Relaxed structures: CuInGa4Se8

In CuInGa4Se8, one Se atom in 16 (next to 1 Cu and 2 Ga) was replaced by Cl or As. All runs used one cell of 28 atoms, in which the atoms and the lattice relaxed.

CuInGa4Se8 (P-42m), relaxed in HSE06:
{"group": "P-42m", "cell": {"a": 5.496, "c": 11.541}, "sites": [["Cu", "1a", 0, 0, 0], ["Ga", "4m", 0, 0.5, 0.2394], ["In", "1b", 0.5, 0.5, 0.5], ["Se", "4n", 0.2246, 0.2246, 0.6274], ["Se", "4n", 0.2614, 0.2614, 0.1184]]}

Cl substituting for Se (next to 1 Cu and 2 Ga) in CuInGa4Se8 (P-42m), 1 in 16, relaxed in r2SCAN:
28
Lattice="-5.5834 5.5834 0 -5.5089 -5.5089 -0.003 5.5492 -0.0342 11.4267" pbc="T T T"
Cu -5.515 0.068 0.039
Cu -0.259 -0.259 0.339
Se -4.094 -1.415 1.308
Se -6.998 1.49 1.308
Se -1.478 1.487 1.318
Se -4.096 4.105 1.318
Ga -5.52 -2.726 2.73
Ga -2.78 0.015 2.721
Ga -8.31 0.064 2.73
Ga -5.568 2.804 2.721
Se -4.274 -4.274 4.231
Se -6.781 -1.197 4.25
Se -1.231 -1.231 4.231
Se -4.312 1.271 4.237
In -2.752 -2.752 5.69
In -2.796 2.787 5.707
Se -1.205 -4.248 7.172
Se -4.248 -1.205 7.172
Se 1.295 -1.223 7.165
Se -1.223 1.295 7.165
Ga -0.038 -2.657 8.666
Ga -2.657 -0.038 8.666
Ga 2.793 0.023 8.724
Ga 0.023 2.793 8.724
Cl -4.159 1.424 9.809
Se 1.455 1.455 10.121
Se -1.473 4.11 10.089
Se -1.406 -1.406 10.156

Cl substituting for Se (next to 1 Cu and 2 Ga) in CuInGa4Se8 (P-42m), 1 in 16, relaxed in PBEsol:
28
Lattice="-5.5387 5.5387 0 -5.4731 -5.4731 -0.0133 5.5196 -0.0191 11.2263" pbc="T T T"
Cu -5.477 0.062 0.033
Cu -0.223 -0.223 0.299
Se -4.034 -1.422 1.229
Se -6.961 1.505 1.229
Se -1.469 1.509 1.238
Se -4.03 4.069 1.238
Ga -5.472 -2.701 2.669
Ga -2.745 0.022 2.651
Ga -8.24 0.066 2.669
Ga -5.517 2.794 2.651
Se -4.268 -4.268 4.181
Se -6.695 -1.156 4.198
Se -1.182 -1.182 4.174
Se -4.302 1.237 4.169
In -2.723 -2.723 5.583
In -2.772 2.767 5.606
Se -1.165 -4.25 7.013
Se -4.25 -1.165 7.013
Se 1.251 -1.178 7.016
Se -1.178 1.251 7.016
Ga -0.046 -2.638 8.519
Ga -2.638 -0.046 8.519
Ga 2.774 0.024 8.579
Ga 0.024 2.774 8.579
Cl -4.142 1.397 9.689
Se -1.414 -1.414 10.038
Se 1.479 1.479 9.996
Se -1.49 4.049 9.965

Cl substituting for Se (next to 1 Cu and 2 Ga) in CuInGa4Se8 (P-42m), 1 in 16, relaxed in r2SCAN+rVV10:
28
Lattice="-5.555 5.555 0 -5.4747 -5.4747 -0.0101 5.5252 -0.0298 11.287" pbc="T T T"
Cu -5.484 0.071 0.039
Cu -0.222 -0.222 0.294
Se -4.05 -1.42 1.263
Se -6.975 1.505 1.263
Se -1.469 1.5 1.275
Se -4.055 4.086 1.275
Ga -5.482 -2.703 2.691
Ga -2.755 0.02 2.672
Ga -8.258 0.073 2.691
Ga -5.535 2.8 2.672
Se -4.254 -4.254 4.193
Se -6.727 -1.172 4.209
Se -1.203 -1.203 4.184
Se -4.3 1.255 4.178
In -2.726 -2.726 5.621
In -2.787 2.768 5.639
Se -1.174 -4.235 7.067
Se -4.235 -1.174 7.067
Se 1.269 -1.205 7.067
Se -1.205 1.269 7.067
Ga -0.037 -2.644 8.574
Ga -2.644 -0.037 8.574
Ga 2.778 0.02 8.616
Ga 0.02 2.778 8.616
Cl -4.139 1.416 9.733
Se 1.467 1.467 10.012
Se -1.483 4.072 9.982
Se -1.408 -1.408 10.059

Cl substituting for Se (next to 1 Cu and 2 Ga) in CuInGa4Se8 (P-42m), 1 in 16, relaxed in HSE06:
28
Lattice="-5.6025 5.6025 0 -5.5013 -5.5013 0.0049 5.5467 -0.0558 11.5634" pbc="T T T"
Cu -5.517 0.086 0.053
Cu -0.276 -0.276 0.372
Se -4.095 -1.407 1.371
Se -7.01 1.508 1.371
Se -1.509 1.482 1.378
Se -4.121 4.093 1.378
Ga -5.528 -2.724 2.777
Ga -2.794 0.017 2.799
Ga -8.327 0.074 2.777
Ga -5.585 2.808 2.799
Se -4.277 -4.277 4.268
Se -6.793 -1.19 4.291
Se -1.246 -1.246 4.302
Se -4.316 1.287 4.319
In -2.77 -2.77 5.763
In -2.795 2.808 5.786
Se 1.312 -1.224 7.24
Se -1.224 1.312 7.24
Se -1.216 -4.243 7.255
Se -4.243 -1.216 7.255
Ga -0.034 -2.653 8.753
Ga -2.653 -0.034 8.753
Ga 2.794 0.02 8.81
Ga 0.02 2.794 8.81
Cl -4.155 1.447 9.862
Se -1.41 -1.41 10.243
Se 1.449 1.449 10.201
Se -1.477 4.126 10.161

As substituting for Se (next to 1 Cu and 2 Ga) in CuInGa4Se8 (P-42m), 1 in 16, spin-polarized, relaxed in r2SCAN:
28
Lattice="-5.5207 5.5207 0 -5.4248 -5.4248 0.0089 5.4639 -0.0567 11.5307" pbc="T T T"
Se -4.034 -1.389 1.337
Se -1.466 1.42 1.336
Se -6.91 1.487 1.337
Se -4.101 4.054 1.336
Ga -5.46 -2.698 2.743
Ga -8.219 0.061 2.743
Ga -2.753 0.021 2.785
Ga -5.5 2.768 2.785
Se -4.225 -4.225 4.257
Se -6.684 -1.163 4.262
Se -1.231 -1.231 4.295
Se -4.261 1.259 4.32
In -2.738 -2.738 5.791
In -2.743 2.778 5.79
Se -1.193 -4.233 7.244
Se -4.233 -1.193 7.244
Se 1.226 -1.23 7.222
Se -1.23 1.226 7.222
Ga 2.728 -0.023 8.742
Ga -0.023 2.728 8.742
Ga 0.095 -2.779 8.843
Ga -2.779 0.095 8.843
Se -1.408 -1.408 10.147
Se 1.409 1.409 10.176
Se -1.481 4.04 10.17
As -4.041 1.48 10.326
Cu -0.014 -0.014 11.52
Cu -0.06 5.461 11.525

As substituting for Se (next to 1 Cu and 2 Ga) in CuInGa4Se8 (P-42m), 1 in 16, spin-polarized, relaxed in PBEsol:
28
Lattice="-5.4822 5.4822 0 -5.378 -5.378 0.0119 5.4181 -0.0641 11.3437" pbc="T T T"
Cu -5.437 0.046 0.01
Cu -0.013 -0.013 0.023
Se -3.978 -1.402 1.256
Se -1.485 1.431 1.258
Se -6.884 1.504 1.256
Se -4.051 3.997 1.258
Ga -5.416 -2.674 2.688
Ga -2.736 0.02 2.733
Ga -8.156 0.066 2.688
Ga -5.462 2.746 2.733
Se -4.221 -4.221 4.209
Se -1.19 -1.19 4.247
Se -6.599 -1.117 4.21
Se -4.262 1.22 4.277
In -2.714 -2.714 5.703
In -2.722 2.76 5.697
Se -1.147 -4.229 7.108
Se 1.184 -1.193 7.079
Se -4.229 -1.147 7.108
Se -1.193 1.184 7.079
Ga 2.704 -0.024 8.61
Ga -0.024 2.704 8.61
Ga 0.104 -2.756 8.712
Ga -2.756 0.104 8.712
Se -1.423 -1.423 10.027
Se -1.503 3.979 10.048
Se 1.415 1.415 10.063
As -3.984 1.498 10.226

As substituting for Se (next to 1 Cu and 2 Ga) in CuInGa4Se8 (P-42m), 1 in 16, spin-polarized, relaxed in r2SCAN+rVV10:
28
Lattice="-5.4913 5.4913 0 -5.3919 -5.3919 0.0081 5.4336 -0.0577 11.4179" pbc="T T T"
Se -3.996 -1.391 1.304
Se -1.472 1.426 1.302
Se -6.882 1.496 1.304
Se -4.065 4.02 1.302
Ga -5.427 -2.68 2.711
Ga -8.172 0.064 2.711
Ga -2.737 0.024 2.756
Ga -5.468 2.755 2.756
Se -4.211 -4.211 4.224
Se -6.631 -1.14 4.227
Se -1.211 -1.211 4.264
Se -4.248 1.243 4.292
In -2.721 -2.721 5.736
In -2.725 2.766 5.736
Se 1.206 -1.209 7.138
Se -1.209 1.206 7.138
Se -1.17 -4.222 7.162
Se -4.222 -1.17 7.162
Ga 2.713 -0.024 8.661
Ga -0.024 2.713 8.661
Ga 0.099 -2.762 8.758
Ga -2.762 0.099 8.758
Se -1.416 -1.416 10.062
Se 1.412 1.412 10.095
Se -1.492 3.999 10.088
As -4.002 1.49 10.244
Cu 5.428 -0.064 11.416
Cu -0.016 -0.016 11.411
